Relaxed structures from a DFT study of the reaction Si-C + H2 → Si-H + H-C of one molecule with one Si-C bond in organosilicate glass (SiCOH) with CH2 as a quarter of its bridges (modelled as Si32C16O48H32)

They can include metastable forms, forms that only their symmetry keeps from distorting, and reference structures, such as a clean host or a free molecule. Many lattices were held, and may come from another functional. Learned potentials proposed many of the starting structures, and made any amorphous part.

A cell of the film with the gas or its products, at a minimum along the reaction's path (16 C, 34 H, 48 O and 32 Si atoms), relaxed in r2SCAN+rVV10:
130
Lattice="11.7516 0.0653 0.281 0.067 12.158 -0.0849 0.2799 -0.0834 11.991" pbc="T T T"
H 4.815 8.013 0.133
C 4.585 11.676 0.14
H 5.173 3.322 0.151
O 7.247 6.027 0.153
H 5.17 0.396 0.317
Si 2.81 6.608 0.521
O 2.016 0.646 0.584
C 4.581 7.099 0.697
Si 8.154 7.24 0.744
C 5.259 4.09 0.933
O 7.282 10.446 0.886
Si 1.716 2.176 1.015
O 1.727 7.677 1.13
O 0.179 10.896 1.103
O 2.686 5.245 1.429
O 9.448 6.663 1.532
Si 10.325 11.155 1.545
H 6.107 3.799 1.568
O 0.289 2.208 1.739
H 9.393 1.302 1.802
H 4.761 7.315 1.755
O 7.189 8.008 1.828
Si 4.244 11.038 1.849
O 2.903 2.709 1.985
Si 3.723 4.118 1.975
O 2.716 10.53 1.958
Si 6.77 9.542 2.135
O 5.182 9.754 2.252
O 9.804 9.868 2.43
Si 1.172 10.744 2.406
C 9.843 0.589 2.506
Si 1.162 7.798 2.654
O 4.487 0.029 3.039
Si 10.049 6.53 3.046
O 11.63 6.892 3.08
O 0.736 9.307 3.056
H 9.083 0.377 3.27
Si 11.353 1.413 3.256
O 4.151 4.436 3.517
O 9.854 4.976 3.504
O 7.487 9.923 3.545
C 0.789 0.026 3.6
O 2.38 7.392 3.641
Si 9.047 9.458 3.81
H 1.732 0.521 3.867
C 9.135 7.654 4.196
H 8.103 7.283 4.262
H 0.49 2.937 4.403
H 0.458 11.812 4.471
Si 4.608 0.489 4.581
O 4.182 2.058 4.643
C 11.198 2.642 4.649
H 4.986 6.777 4.681
H 7.038 0.754 4.837
Si 4.711 3.566 4.762
O 6.342 3.577 4.775
Si 10.162 4.149 4.875
O 9.619 10.331 5.058
Si 2.63 7.075 5.207
H 9.599 7.509 5.18
H 6.551 11.324 5.266
C 6.247 0.237 5.391
O 3.562 11.861 5.411
O 1.804 5.702 5.504
H 11.071 2.067 5.576
O 8.784 3.741 5.63
C 4.423 6.979 5.603
H 9.102 0.606 5.836
O 10.934 5.218 5.855
H 4.741 7.963 5.969
Si 7.245 3.808 6.143
H 9.08 1.277 6.157
O 4.268 4.233 6.171
O 1.997 8.23 6.18
Si 0.552 5.264 6.435
H 7.213 6.283 6.351
O 11.181 8.816 6.604
Si 10.174 10.085 6.565
Si 4.884 5.635 6.792
O 2.082 1.415 6.928
C 6.746 5.447 6.888
Si 3.194 0.241 7.004
O 0.911 3.785 6.967
O 11.031 11.411 6.965
Si 6.18 0.833 7.167
Si 0.721 8.24 7.184
H 7.925 9.378 7.274
C 6.924 2.514 7.452
O 4.59 0.827 7.591
Si 1.015 2.367 7.673
C 0.381 6.523 7.779
C 8.802 9.804 7.779
O 2.697 11.182 7.809
O 11.303 1.719 7.939
H 7.096 5.493 7.928
H 7.885 2.347 7.962
O 6.985 11.953 8.121
H 6.276 2.984 8.209
O 4.171 5.849 8.247
Si 10.939 0.206 8.369
O 1.016 9.254 8.425
H 1.142 6.283 8.534
H 9.166 9.026 8.466
H 11.155 6.522 8.553
Si 8.274 11.262 8.796
Si 1.625 10.685 8.928
O 9.451 0.166 8.996
O 0.384 11.749 9.03
O 1.433 2.586 9.206
O 3.763 3.695 9.757
Si 4.059 5.3 9.772
Si 2.677 2.595 10.217
H 2.585 7.192 10.243
O 3.377 1.131 10.299
O 7.92 10.802 10.318
H 3.25 9.788 10.439
O 5.522 5.488 10.471
H 8.374 8 10.477
H 1.775 5.673 10.627
C 2.466 10.552 10.551
C 2.731 6.206 10.711
H 9.993 8.186 11.151
H 1.76 10.167 11.299
Si 3.279 12.054 11.3
C 8.925 8.322 11.371
H 5.427 10.861 11.542
Si 8.599 10.137 11.636
O 2.042 2.995 11.656
O 9.961 10.932 12.043
Si 5.924 5.622 12.064

A cell of the film after the reaction (16 C, 34 H, 48 O and 32 Si atoms), relaxed in r2SCAN+rVV10:
130
Lattice="11.7516 0.0653 0.281 0.067 12.158 -0.0849 0.2799 -0.0834 11.991" pbc="T T T"
H 4.801 3.108 0.198
Si 5.582 5.417 0.3
C 4.605 11.751 0.272
H 10.1 0.748 0.427
H 4.922 7.768 0.363
H 5.138 0.502 0.493
O 1.94 0.643 0.638
O 7.18 5.606 0.584
Si 2.829 6.514 0.69
O 7.4 10.192 0.733
C 4.615 6.877 0.925
Si 8.042 6.951 0.888
O 0.333 10.428 0.877
C 5.032 3.792 1.026
Si 1.6 2.166 1.097
Si 10.464 10.643 1.098
O 1.804 7.627 1.304
C 9.926 0.235 1.383
H 8.858 0.323 1.612
O 0.079 2.195 1.615
H 5.866 3.349 1.587
O 2.588 5.162 1.587
O 9.424 6.564 1.643
O 7.17 7.883 1.924
Si 4.277 11.018 1.933
H 4.798 7.075 1.986
O 2.747 10.511 2.033
Si 3.575 3.998 2.148
Si 6.835 9.463 2.075
O 2.635 2.661 2.25
O 5.254 9.732 2.209
O 9.91 9.729 2.336
Si 1.149 10.592 2.305
Si 10.953 1.086 2.674
Si 1.177 7.717 2.802
O 4.581 12.109 3.091
Si 10.023 6.541 3.169
O 11.609 6.862 3.15
O 0.794 9.247 3.161
C 0.516 12.08 3.204
O 7.588 9.996 3.416
H 1.286 0.562 3.604
H 10.011 1.718 3.62
H 0.121 3.041 3.599
O 4.155 4.419 3.616
Si 9.13 9.511 3.74
O 9.833 5.052 3.79
O 2.302 7.238 3.859
C 9.148 7.745 4.263
H 8.108 7.406 4.363
H 11.812 11.788 4.417
Si 4.601 0.486 4.691
O 4.352 2.085 4.677
Si 4.824 3.601 4.848
H 4.915 6.824 4.809
C 11.674 3.18 4.947
O 6.455 3.657 4.855
O 9.748 10.462 4.91
H 7.042 0.514 5.021
H 0.845 3.512 5.097
Si 10.259 4.34 5.196
H 9.626 7.633 5.245
H 11.513 2.181 5.357
Si 2.584 7.055 5.443
H 6.376 11.192 5.538
O 3.415 12.058 5.485
C 6.181 0.123 5.579
O 8.913 3.691 5.841
C 4.401 6.986 5.767
O 1.75 5.731 5.914
H 4.707 7.976 6.132
O 10.812 5.505 6.221
Si 7.339 3.806 6.255
O 4.364 4.242 6.268
O 1.972 8.3 6.309
H 7.3 6.276 6.418
Si 10.144 10.248 6.475
O 11.178 9.012 6.65
Si 0.428 5.461 6.829
H 7.768 9.781 6.82
O 1.995 1.759 6.949
Si 4.965 5.642 6.912
Si 3.059 0.528 7.045
C 6.834 5.457 6.983
O 10.919 11.591 6.98
Si 6.092 0.858 7.301
Si 0.677 8.435 7.283
C 6.971 2.482 7.526
O 0.661 4.022 7.521
C 8.624 9.934 7.488
O 4.489 1.028 7.641
Si 0.888 2.49 7.887
O 2.494 11.534 7.877
H 7.952 2.228 7.958
H 7.19 5.537 8.019
C 0.266 6.814 8.048
H 8.771 8.98 8.013
O 11.196 1.808 8.095
H 6.419 2.973 8.344
O 6.795 11.971 8.328
O 4.316 5.873 8.394
Si 10.8 0.284 8.452
O 1.014 9.461 8.48
H 11.012 6.897 8.764
Si 8.159 11.21 8.757
H 0.981 6.658 8.864
O 9.291 0.162 9.028
Si 1.536 10.896 9.015
O 1.395 2.407 9.411
O 11.942 11.881 9.452
O 3.674 3.731 9.755
Si 4.11 5.292 9.894
H 3.398 10.061 10.147
O 7.957 10.459 10.184
Si 2.691 2.604 10.335
O 3.506 1.211 10.462
H 2.738 7.245 10.452
C 2.556 10.666 10.524
O 5.555 5.333 10.666
H 1.83 5.752 10.685
H 9.388 7.444 10.73
H 7.626 7.472 10.666
C 2.809 6.221 10.85
C 8.493 7.785 11.266
H 2.024 10.053 11.259
Si 8.565 9.622 11.431
Si 3.247 -0.049 11.486
H 5.49 10.993 11.648
O 10.138 9.974 11.694
O 2.116 3.034 11.791

A cell of the film with the gas or its products, at a minimum along the reaction's path (16 C, 34 H, 48 O and 32 Si atoms), relaxed in r2SCAN+rVV10:
130
Lattice="11.7516 0.0653 0.281 0.067 12.158 -0.0849 0.2799 -0.0834 11.991" pbc="T T T"
H 5.187 3.299 0.13
O 7.266 6.002 0.143
H 4.831 7.988 0.122
C 4.599 11.648 0.123
H 5.188 0.366 0.3
Si 2.828 6.583 0.507
O 2.029 0.624 0.56
C 4.599 7.073 0.684
Si 8.166 7.223 0.728
C 5.275 4.065 0.912
O 7.287 10.428 0.879
Si 1.735 2.154 0.993
O 1.749 7.655 1.119
O 0.186 10.874 1.088
O 2.7 5.22 1.415
H 6.123 3.772 1.546
O 9.466 6.656 1.512
Si 10.333 11.14 1.532
O 0.308 2.191 1.715
H 4.778 7.287 1.743
H 9.404 1.289 1.779
O 7.2 7.987 1.813
Si 4.254 11.014 1.832
O 2.724 10.513 1.943
O 2.923 2.683 1.964
Si 3.74 4.093 1.956
Si 6.775 9.519 2.123
O 5.186 9.727 2.238
O 9.811 9.86 2.426
Si 1.18 10.724 2.391
C 9.856 0.579 2.484
Si 1.178 7.778 2.64
O 4.501 0.007 3.017
Si 10.063 6.515 3.026
O 0.748 9.286 3.042
O 11.644 6.873 3.063
Si 11.368 1.401 3.232
H 9.099 0.372 3.253
O 4.169 4.412 3.498
O 9.865 4.961 3.481
O 7.49 9.898 3.535
C 0.794 0.007 3.584
O 2.392 7.371 3.631
Si 9.051 9.438 3.801
H 1.737 0.495 3.863
H 8.116 7.258 4.244
C 9.146 7.633 4.179
H 0.51 2.934 4.367
H 0.449 11.794 4.45
Si 4.621 0.466 4.56
O 4.197 2.036 4.624
C 11.219 2.633 4.623
Si 4.728 3.543 4.743
H 5.002 6.752 4.663
H 7.05 0.732 4.811
O 6.359 3.553 4.756
Si 10.177 4.135 4.852
O 9.609 10.306 5.059
Si 2.647 7.053 5.196
H 9.61 7.487 5.164
H 6.567 11.302 5.242
C 6.26 0.215 5.366
O 3.575 11.838 5.389
O 1.821 5.68 5.495
H 11.102 2.061 5.553
O 8.802 3.723 5.61
C 4.441 6.955 5.586
H 9.121 0.572 5.803
O 10.949 5.205 5.831
H 9.079 1.281 6.027
H 4.761 7.94 5.95
Si 7.262 3.784 6.125
O 4.285 4.21 6.153
O 2.017 8.206 6.172
H 7.232 6.259 6.337
Si 0.563 5.246 6.419
O 11.201 8.8 6.582
Si 10.183 10.061 6.558
Si 4.901 5.611 6.775
O 2.099 1.4 6.9
C 6.763 5.422 6.872
O 11.034 11.394 6.949
Si 3.207 0.221 6.981
O 0.916 3.766 6.951
Si 6.197 0.807 7.142
Si 0.735 8.22 7.168
H 7.955 9.322 7.301
C 6.941 2.487 7.431
O 4.607 0.8 7.569
Si 1.033 2.347 7.652
C 0.382 6.505 7.762
C 8.83 9.77 7.791
O 2.701 11.168 7.788
O 11.321 1.698 7.926
H 7.901 2.32 7.944
H 7.111 5.464 7.912
O 7.007 11.921 8.087
H 6.29 2.957 8.185
O 4.189 5.827 8.23
Si 10.949 0.186 8.355
O 1.028 9.232 8.41
H 1.126 6.262 8.531
H 11.146 6.511 8.516
H 9.214 9.011 8.486
Si 8.288 11.24 8.786
Si 1.636 10.665 8.91
O 9.461 0.148 8.983
O 0.391 11.724 9.017
O 1.463 2.564 9.182
O 3.791 3.673 9.741
Si 4.081 5.279 9.756
Si 2.703 2.573 10.197
H 2.601 7.167 10.229
O 3.403 1.109 10.281
O 7.923 10.796 10.31
H 3.267 9.768 10.414
O 5.544 5.472 10.454
H 8.347 7.989 10.467
C 2.483 10.531 10.53
H 1.796 5.645 10.611
C 2.75 6.181 10.696
H 9.979 8.17 11.107
H 1.778 10.145 11.279
Si 3.296 12.031 11.28
C 8.917 8.307 11.35
H 5.438 10.831 11.526
O 2.064 2.974 11.634
Si 8.601 10.122 11.625
Si 5.943 5.598 12.048
O 9.966 10.91 12.032

A cell of the film with the gas or its products, at a minimum along the reaction's path (16 C, 34 H, 48 O and 32 Si atoms), relaxed in r2SCAN+rVV10:
130
Lattice="11.7516 0.0653 0.281 0.067 12.158 -0.0849 0.2799 -0.0834 11.991" pbc="T T T"
O 9.603 11.143 0.287
C 4.392 11.608 0.27
Si 2.863 6.432 0.355
H 4.993 0.313 0.478
O 1.788 0.769 0.45
C 4.601 7.015 0.495
Si 8.117 7.261 0.699
C 5.391 4.025 0.756
Si 1.757 2.339 0.851
O 1.723 7.43 0.962
O 7.188 10.441 1.075
O 2.819 5.133 1.349
H 6.264 3.763 1.369
O 0.098 11.097 1.426
O 0.324 2.752 1.475
O 9.389 6.639 1.484
H 9.459 1.617 1.577
H 4.778 7.239 1.551
O 3.026 2.618 1.836
Si 3.883 4.009 1.84
O 7.106 7.921 1.806
Si 10.254 11.448 1.754
Si 4.112 10.902 1.957
Si 6.628 9.418 2.205
O 5.026 9.563 2.242
O 2.571 10.462 2.153
C 9.883 1.032 2.405
Si 1.096 7.48 2.457
Si 1.018 10.46 2.622
O 0.471 8.931 2.709
O 9.638 10.342 2.78
O 11.626 6.499 2.904
H 0.768 0.916 2.982
Si 11.424 1.92 2.988
Si 10 6.489 2.986
O 4.605 11.984 3.061
H 9.128 1.03 3.202
O 4.341 4.313 3.369
O 2.277 7.251 3.542
O 9.595 5.027 3.594
O 7.282 9.717 3.657
Si 8.89 9.533 3.956
C 9.304 7.746 4.153
C 0.787 11.15 4.304
H 0.539 3.196 4.421
H 8.348 7.298 4.469
H 1.405 12.015 4.528
Si 4.65 0.405 4.644
O 4.225 1.975 4.585
C 11.27 2.872 4.561
H 4.85 6.886 4.554
Si 4.792 3.47 4.671
H 11.494 11.5 4.74
O 6.416 3.426 4.779
Si 10.096 4.233 4.929
H 7.097 0.664 5.005
H 9.957 7.671 5.034
H 1.034 10.362 5.022
Si 2.507 7.053 5.135
H 11.135 2.11 5.345
O 9.169 10.28 5.368
C 6.259 0.194 5.535
O 1.73 5.678 5.532
C 4.313 7.013 5.506
H 6.544 11.277 5.487
O 3.586 11.828 5.49
O 8.818 3.65 5.736
O 10.843 5.324 5.901
H 4.611 7.988 5.912
O 4.273 4.227 6.005
O 1.801 8.244 6.023
H 7.193 6.22 6.067
Si 7.253 3.759 6.166
Si 0.469 5.306 6.484
Si 4.863 5.639 6.621
C 6.727 5.465 6.715
O 11.013 8.908 6.706
O 2 1.47 6.776
Si 9.93 10.118 6.78
Si 3.131 0.323 7.011
O 10.736 11.506 7.045
O 0.792 3.837 7.063
Si 0.619 8.295 7.147
Si 6.118 0.875 7.28
C 6.908 2.539 7.531
O 4.504 0.953 7.616
Si 0.972 2.369 7.647
H 7.078 5.658 7.738
C 0.322 6.593 7.795
H 7.872 9.261 7.815
O 2.594 11.338 7.881
O 11.249 1.752 7.99
H 7.876 2.352 8.02
O 4.191 5.823 8.096
C 8.733 9.85 8.154
H 6.289 3.042 8.291
O 6.862 12.008 8.297
O 1.027 9.301 8.357
Si 10.787 0.278 8.451
H 1.099 6.387 8.541
H 11.105 6.597 8.587
H 9.26 9.235 8.895
Si 1.522 10.741 8.944
Si 8.161 11.385 9.027
O 9.323 0.32 9.143
O 1.54 2.441 9.146
O 11.974 11.791 9.346
O 3.916 3.569 9.476
Si 4.136 5.186 9.586
Si 2.844 2.524 10.079
H 2.629 7.005 10.11
O 3.488 1.053 10.31
O 5.598 5.404 10.283
H 1.838 5.463 10.459
H 8.348 8.211 10.533
H 3.052 9.77 10.521
C 2.784 6.01 10.556
C 2.306 10.575 10.591
O 7.829 11.012 10.576
H 9.964 8.359 11.216
H 1.556 10.242 11.322
Si 3.156 12.053 11.343
C 8.896 8.47 11.449
O 2.3 3.11 11.488
H 5.23 10.812 11.641
Si 8.534 10.261 11.836
Si 5.988 5.57 11.875
H 5.082 7.847 11.913
H 5.59 3.169 11.969
O 7.569 5.982 11.963

A cell of the film after the reaction (16 C, 34 H, 48 O and 32 Si atoms), relaxed in r2SCAN+rVV10:
130
Lattice="11.7516 0.0653 0.281 0.067 12.158 -0.0849 0.2799 -0.0834 11.991" pbc="T T T"
O 9.61 11.136 0.28
C 4.393 11.621 0.266
O 1.786 0.77 0.444
Si 2.858 6.432 0.361
H 4.986 0.332 0.476
C 4.597 7.014 0.507
Si 8.114 7.263 0.703
Si 1.753 2.339 0.85
C 5.383 4.023 0.769
O 1.719 7.431 0.965
O 7.193 10.447 1.071
H 6.254 3.758 1.383
O 2.809 5.132 1.354
O 0.101 11.097 1.423
O 0.315 2.749 1.465
O 9.391 6.647 1.485
H 9.434 1.61 1.595
H 4.773 7.239 1.562
Si 10.256 11.442 1.75
O 3.013 2.618 1.845
Si 3.871 4.008 1.849
O 7.105 7.928 1.808
Si 4.114 10.914 1.954
Si 6.631 9.428 2.204
O 5.029 9.576 2.239
O 2.575 10.472 2.152
C 9.879 1.022 2.409
Si 1.096 7.485 2.462
Si 1.021 10.467 2.622
O 0.477 8.938 2.716
O 9.644 10.333 2.775
O 11.624 6.508 2.914
H 0.769 0.918 2.968
Si 11.42 1.917 2.98
Si 9.999 6.493 2.989
O 4.605 11.998 3.058
H 9.139 1.005 3.221
O 4.327 4.316 3.378
O 2.282 7.255 3.543
O 9.596 5.027 3.59
O 7.285 9.73 3.655
Si 8.891 9.535 3.955
C 9.286 7.743 4.153
C 0.789 11.158 4.304
H 0.539 3.196 4.409
H 8.316 7.301 4.432
H 1.4 12.029 4.527
Si 4.65 0.409 4.645
O 4.221 1.978 4.595
C 11.269 2.87 4.553
H 4.855 6.883 4.557
Si 4.787 3.474 4.678
H 11.493 11.497 4.743
O 6.412 3.43 4.777
Si 10.095 4.23 4.923
H 7.098 0.669 4.999
H 1.045 10.373 5.022
Si 2.511 7.053 5.135
H 9.912 7.651 5.052
H 11.138 2.108 5.339
O 9.178 10.283 5.365
C 6.263 0.197 5.53
O 1.732 5.678 5.526
C 4.317 7.013 5.508
H 6.548 11.28 5.479
O 3.589 11.826 5.489
O 8.817 3.645 5.729
O 10.844 5.321 5.895
H 4.615 7.991 5.91
O 4.275 4.229 6.016
O 1.805 8.242 6.025
H 7.197 6.221 6.065
Si 7.253 3.759 6.162
Si 0.471 5.301 6.476
Si 4.868 5.642 6.626
C 6.732 5.466 6.714
O 11.014 8.898 6.702
O 2.006 1.461 6.791
Si 9.937 10.114 6.778
Si 3.138 0.312 7.014
O 0.796 3.828 7.043
O 10.751 11.495 7.048
Si 0.62 8.289 7.147
Si 6.123 0.874 7.277
C 6.907 2.541 7.528
O 4.511 0.942 7.618
Si 0.974 2.368 7.647
H 7.086 5.657 7.736
C 0.325 6.584 7.792
H 7.872 9.265 7.807
O 2.603 11.32 7.878
O 11.252 1.749 7.986
H 7.875 2.357 8.019
O 4.201 5.83 8.103
C 8.736 9.848 8.15
H 6.285 3.043 8.285
O 6.872 12.01 8.293
Si 10.797 0.274 8.45
O 1.021 9.296 8.359
H 1.104 6.377 8.536
H 11.11 6.587 8.586
H 9.257 9.228 8.891
Si 1.528 10.732 8.943
Si 8.169 11.384 9.023
O 9.333 0.315 9.143
O 1.53 2.462 9.149
O 11.988 11.795 9.345
O 3.916 3.571 9.474
Si 4.139 5.188 9.591
Si 2.84 2.528 10.076
H 2.632 7.009 10.114
O 3.475 1.052 10.296
O 5.597 5.4 10.296
H 1.838 5.468 10.459
H 8.331 8.208 10.535
H 3.061 9.767 10.523
C 2.785 6.012 10.56
C 2.311 10.569 10.591
O 7.833 11.012 10.571
H 9.953 8.348 11.204
H 1.562 10.235 11.322
Si 3.153 12.055 11.337
C 8.889 8.466 11.445
O 2.309 3.112 11.49
H 5.239 10.83 11.639
Si 8.537 10.259 11.832
Si 5.984 5.568 11.889
H 5.078 7.845 11.923
H 5.583 3.168 11.981
O 7.565 5.978 11.978

A cell of the film with the gas or its products, at a minimum along the reaction's path (16 C, 34 H, 48 O and 32 Si atoms), relaxed in r2SCAN+rVV10:
130
Lattice="12.08 0.0068 0.0927 0.0092 11.5785 -0.2185 0.0942 -0.2168 11.8765" pbc="T T T"
H 5.322 8.866 -0.102
O 9.319 9.688 -0.078
O 11.434 1.325 0.113
O 8.833 7.104 0.091
O 8.556 0.591 0.244
O 2.406 2.015 0.44
H 10.325 3.922 0.4
C 6.672 5.378 0.52
H 1.31 9.512 0.452
Si 8.527 5.598 0.713
H 3.896 6.634 0.799
O 11.23 7.966 0.783
Si 1.538 3.248 1.048
Si 3.282 0.803 1.076
O 4.75 1.326 1.45
C 1.488 9.287 1.502
H 2.518 8.921 1.591
Si 11.426 1.421 1.736
Si 8.292 0.988 1.806
O 7.172 2.185 1.783
C 4.044 6.421 1.869
O 1.114 6.504 1.892
Si 0.295 7.929 1.87
O 0.339 2.669 1.965
O 2.447 4.181 1.963
Si 5.582 5.357 2.039
H 6.882 10.629 1.956
O 12.014 0.027 2.322
H 4.27 7.384 2.347
O 2.572 0.251 2.426
Si 5.681 2.253 2.436
O 5.21 3.799 2.387
C 9.816 1.737 2.532
Si 2.442 5.717 2.456
C 9.143 5.751 2.483
H 9.712 6.689 2.476
Si 1.307 10.841 2.455
H 9.642 2.82 2.55
C 7.629 11.142 2.583
H 9.875 4.971 2.729
H 8.426 10.409 2.771
O 6.405 5.982 3.318
H 10.722 8.873 3.539
H 9.915 1.427 3.582
C 11.614 8.237 3.639
Si 7.929 5.826 3.881
O 1.2 10.525 4.048
C 5.696 1.551 4.147
O 2.318 5.586 4.074
H 11.296 7.294 4.103
H 4.843 10.153 4.202
Si 6.778 0.034 4.408
H 4.671 1.328 4.472
O 2.144 8.147 4.638
H 6.264 9.235 4.65
O 8.075 4.382 4.666
H 7.973 8.157 4.734
Si 0.773 9.072 4.665
H 6.058 2.347 4.813
C 5.749 10.187 4.832
C 8.219 7.172 5.145
Si 2.248 6.646 5.268
H 9.306 7.198 5.335
O 7.995 0.335 5.505
Si 8.378 4.097 6.229
O 0.921 6.438 6.185
O 3.549 6.468 6.19
H 0.587 1.807 6.306
C 0.203 9.208 6.415
H 0.841 3.544 6.506
O 9.989 3.979 6.476
H 11.268 9.632 6.546
Si 5.111 10.193 6.558
O 7.703 2.686 6.658
Si 8.381 1.214 6.801
Si 7.51 6.871 6.849
O 4.094 8.951 6.835
H 0.87 9.901 6.948
O 4.289 0.004 7.034
O 9.988 1.424 6.978
C 0.456 2.644 7.004
O 5.917 7.096 7.001
O 7.737 5.273 7.113
Si 4.37 7.4 7.218
Si 0.294 7.542 7.223
Si 10.727 2.839 7.395
O 10.924 6.968 7.693
H 8.587 8.875 7.735
O 6.252 10.103 7.74
O 7.879 0.539 8.162
C 8.331 7.895 8.155
O 2.922 1.787 8.321
Si 3.889 0.517 8.533
O 1.273 7.658 8.505
Si 1.433 2.386 8.55
O 3.856 7.103 8.734
Si 6.823 11.229 8.783
Si 9.796 7.076 8.857
H 7.593 8.075 8.945
O 10.385 3.188 8.968
O 3.051 10.888 9.013
H 10.633 10.344 9.078
O 1.701 3.852 9.197
H 9.986 0.4 9.257
O 9.323 5.596 9.325
H 5.807 1.813 9.377
C 5.435 0.79 9.525
Si 2.475 7.393 9.544
O 0.612 1.4 9.552
C 10.41 11.215 9.709
Si 10.239 4.448 10.007
O 7.66 10.499 9.978
O 10.503 7.861 10.105
O 11.69 5.195 10.153
Si 1.139 4.796 10.372
Si 2.535 10.334 10.432
O 2.077 6.124 10.483
O 2.684 8.718 10.458
Si 11.952 0.342 10.625
H 5.215 0.683 10.593
O 0.977 10.738 10.645
Si 9.027 10.763 10.865
H 8.901 3.142 11.595
H 6.135 8.695 11.576
O 3.445 10.978 11.623
O 1.085 3.941 11.726
C 9.561 4.017 11.666
H 6.45 5.987 11.745
Si 10.067 7.986 11.665
H 6.567 4.238 11.835

A cell of the film after the reaction (16 C, 34 H, 48 O and 32 Si atoms), relaxed in r2SCAN+rVV10:
130
Lattice="12.08 0.0068 0.0927 0.0092 11.5785 -0.2185 0.0942 -0.2168 11.8765" pbc="T T T"
O 8.704 7.077 0.025
Si 8.138 5.529 0.139
O 8.601 0.534 0.18
C 6.264 5.67 0.252
H 1.142 9.468 0.393
O 2.458 2.019 0.658
O 11.032 7.934 0.984
Si 3.417 0.789 1.065
Si 1.641 3.339 1.103
H 3.775 6.923 1.193
O 4.903 1.326 1.318
H 2.411 8.839 1.431
C 1.401 9.266 1.432
Si 11.468 1.517 1.545
H 9.997 4.966 1.624
O 7.295 2.171 1.738
O 0.188 2.911 1.67
H 8.681 3.774 1.692
C 8.906 4.841 1.67
Si 8.344 0.906 1.75
Si 5.516 5.434 1.948
H 6.772 10.667 1.853
O 0.252 0.237 1.952
O 1.026 6.521 1.968
Si 0.203 7.952 1.959
O 5.283 3.826 2.176
C 3.947 6.459 2.178
Si 5.775 2.291 2.315
O 2.341 4.168 2.28
Si 1.432 10.877 2.311
O 2.856 0.073 2.402
C 9.918 1.503 2.529
C 7.551 11.11 2.495
Si 2.299 5.74 2.667
H 8.27 10.306 2.705
H 4.206 7.295 2.845
H 9.745 2.505 2.942
O 6.636 5.943 3.048
Si 8.238 5.596 3.199
H 10.135 0.86 3.394
H 8.947 6.851 3.504
H 10.714 8.994 3.617
C 11.612 8.372 3.745
O 1.21 10.691 3.902
C 5.707 1.635 4.037
H 4.649 10.359 4.173
Si 6.704 0.062 4.307
H 4.664 1.465 4.337
O 1.995 5.722 4.267
H 11.298 7.466 4.281
O 8.399 4.541 4.433
H 6.03 9.3 4.42
Si 0.812 9.3 4.636
H 6.101 2.41 4.71
O 2.16 8.33 4.662
C 5.605 10.265 4.715
H 7.391 7.785 4.88
O 7.911 0.337 5.416
Si 2.143 6.861 5.383
H 9.014 7.81 5.585
C 7.953 7.977 5.797
Si 8.598 4.205 5.992
H 7.839 9.028 6.073
H 0.757 1.6 6.219
O 3.52 6.555 6.156
H 1.006 3.348 6.256
O 10.188 3.965 6.268
O 7.849 2.803 6.358
O 0.867 6.887 6.396
C 0.398 9.72 6.367
Si 5.139 10.229 6.494
H 11.563 10.324 6.532
Si 8.41 1.295 6.612
O 10.038 1.383 6.693
C 0.585 2.504 6.818
H 1.239 10.31 6.758
O 7.945 5.349 6.906
O 4.275 8.915 6.9
O 4.249 -0.006 7.009
Si 10.853 2.746 7.139
Si 7.442 6.878 7.19
Si 4.328 7.351 7.309
Si 0.254 8.142 7.268
O 5.823 6.798 7.381
O 10.761 7.904 7.643
O 6.386 10.242 7.567
O 7.906 0.767 8.051
O 2.975 1.853 8.357
Si 3.894 0.531 8.511
Si 1.44 2.385 8.453
O 1.108 8.192 8.634
Si 6.898 11.366 8.641
O 10.518 3.027 8.723
O 10.271 5.59 8.681
O 3.565 7.098 8.716
C 8.182 7.465 8.77
Si 9.982 7.166 8.86
H 7.933 8.524 8.886
H 10.703 10.219 9.042
O 3.053 10.893 8.977
H 10.035 0.259 9.092
O 1.502 3.892 9.078
H 5.768 1.873 9.336
O 0.639 1.355 9.42
C 5.465 0.823 9.454
H 7.698 6.938 9.601
Si 2.252 7.536 9.554
C 10.46 11.13 9.605
Si 10.284 4.322 9.688
H 7.926 4.274 9.781
O 7.716 10.587 9.818
O 1.634 6.249 10.311
O 10.678 7.661 10.251
Si 1.075 4.726 10.398
Si 2.553 10.367 10.417
Si 11.963 0.337 10.515
H 5.291 0.663 10.524
O 2.704 8.751 10.539
C 8.683 4.193 10.577
O 1.003 10.788 10.643
O 11.549 4.589 10.686
Si 9.058 10.738 10.762
H 8.578 3.175 10.985
H 5.881 4.748 11.434
O 3.508 11.051 11.536
O 1.742 4.079 11.698
Si 10.009 7.908 11.708
O 9.367 9.405 11.663
O 11.45 1.169 11.808
H 6.104 6.459 11.765
